Relaxed crystal structures

CuZn2ScO4 (P-3m1), relaxed in r2SCAN+rVV10:
{"group": "P-3m1", "cell": {"a": 3.214, "c": 10.858}, "sites": [["Sc", "1a", 0, 0, 0], ["Cu", "1b", 0, 0, 0.5], ["Zn", "2d", "1/3", "2/3", 0.2749], ["O", "2d", "1/3", "2/3", 0.095], ["O", "2c", 0, 0, 0.3309]]}

Cu2Zn3Br8 (P-4), relaxed in r2SCAN+rVV10:
{"group": "P-4", "cell": {"a": 5.606, "c": 11.118}, "sites": [["Zn", "1a", 0, 0, 0], ["Zn", "1c", 0.5, 0.5, 0], ["Zn", "1b", 0, 0, 0.5], ["Cu", "2g", 0, 0.5, 0.3488], ["Br", "4h", 0.2474, 0.2534, 0.127], ["Br", "4h", 0.2777, 0.785, 0.3715]]}

Cu2Zn2Ge3I12 (C2/m), relaxed in r2SCAN+rVV10:
{"group": "C2/m", "cell": {"a": 14.066, "b": 4.204, "c": 22.101, "beta": 99.55}, "sites": [["Ge", "2a", 0, 0, 0], ["Ge", "4i", 0.4952, 0, 0.1651], ["Cu", "4i", 0.8248, 0, 0.3111], ["Zn", "4i", 0.5658, 0, 0.3912], ["I", "4i", 0.3739, 0, 0.0426], ["I", "4i", 0.1238, 0, 0.123], ["I", "4i", 0.868, 0, 0.2028], ["I", "4i", 0.6345, 0, 0.289], ["I", "4i", 0.3774, 0, 0.376], ["I", "4i", 0.1291, 0, 0.4576]]}

Cu2Zn2Ge3I12 (P-1), relaxed in r2SCAN+rVV10:
{"group": "P-1", "cell": {"a": 11.106, "b": 8.464, "c": 14.15, "alpha": 81.12, "beta": 84.42, "gamma": 79.38}, "sites": [["Cu", "2i", 0.0868, 0.9627, 0.0554], ["Cu", "2i", 0.0877, 0.4751, 0.0549], ["Zn", "2i", 0.2413, 0.2104, 0.9302], ["Zn", "2i", 0.4255, 0.6399, 0.0647], ["Ge", "2i", 0.1668, 0.0834, 0.4997], ["Ge", "2i", 0.1662, 0.5832, 0.4995], ["Ge", "2i", 0.4995, 0.7498, 0.5], ["I", "2i", 0.8627, 0.0057, 0.1324], ["I", "2i", 0.8648, 0.4944, 0.1329], ["I", "2i", 0.1986, 0.1745, 0.1181], ["I", "2i", 0.1948, 0.6739, 0.1292], ["I", "2i", 0.5281, 0.8491, 0.1323], ["I", "2i", 0.5336, 0.3407, 0.1221], ["I", "2i", 0.956, 0.1689, 0.3743], ["I", "2i", 0.955, 0.6686, 0.3748], ["I", "2i", 0.2879, 0.8371, 0.3742], ["I", "2i", 0.2889, 0.3357, 0.3738], ["I", "2i", 0.6219, 0.0038, 0.3745], ["I", "2i", 0.6218, 0.5017, 0.3746]]}

CuZnI3 (C2221), relaxed in r2SCAN+rVV10:
{"group": "C222_1", "cell": {"a": 6.077, "b": 17.623, "c": 5.96}, "sites": [["Cu", "4b", 0, 0.2495, 0.25], ["Zn", "4b", 0, 0.9166, 0.25], ["I", "4a", 0.259, 0, 0], ["I", "8c", 0.243, 0.3344, 0.9943]]}

Cu2Zn2Ge3I12 (P-1), relaxed in r2SCAN+rVV10:
{"group": "P-1", "cell": {"a": 7.309, "b": 7.317, "c": 14.181, "alpha": 84.49, "beta": 100.92, "gamma": 119.99}, "sites": [["Cu", "2i", 0.1662, 0.0229, 0.0558], ["Zn", "2i", 0.8173, 0.3259, 0.0722], ["Ge", "1b", 0, 0, 0.5], ["Ge", "2i", 0.3333, 0.6667, 0.4988], ["I", "2i", 0.8547, -0.0058, 0.1315], ["I", "2i", 0.196, 0.6732, 0.119], ["I", "2i", 0.5182, 0.3395, 0.1319], ["I", "2i", 0.6183, -0.0038, 0.3744], ["I", "2i", 0.9585, 0.6693, 0.3742], ["I", "2i", 0.2849, 0.3361, 0.3744]]}

Cu2Zn2Ge3I12 (P-1), relaxed in r2SCAN+rVV10:
{"group": "P-1", "cell": {"a": 11.11, "b": 8.462, "c": 13.975, "alpha": 89.85, "beta": 90.75, "gamma": 79.39}, "sites": [["Cu", "2i", 0.0933, 0.9754, 0.0546], ["Cu", "2i", 0.0941, 0.4878, 0.0541], ["Zn", "2i", 0.2332, 0.1946, 0.9308], ["Zn", "2i", 0.4328, 0.655, 0.0641], ["Ge", "2i", 0.0011, 0.2496, 0.4988], ["Ge", "2i", 0.3328, 0.9171, 0.4999], ["Ge", "2i", 0.3339, 0.4168, 0.4986], ["I", "2i", 0.8777, 0.0351, 0.1325], ["I", "2i", 0.88, 0.5252, 0.133], ["I", "2i", 0.2112, 0.2017, 0.1183], ["I", "2i", 0.2093, 0.7035, 0.1287], ["I", "2i", 0.5432, 0.879, 0.1318], ["I", "2i", 0.547, 0.3692, 0.1222], ["I", "2i", 0.1087, 0.9762, 0.3745], ["I", "2i", 0.1086, 0.4719, 0.3744], ["I", "2i", 0.4415, 0.1426, 0.3744], ["I", "2i", 0.4417, 0.6395, 0.3743], ["I", "2i", 0.775, 0.808, 0.3755], ["I", "2i", 0.7746, 0.3062, 0.3751]]}
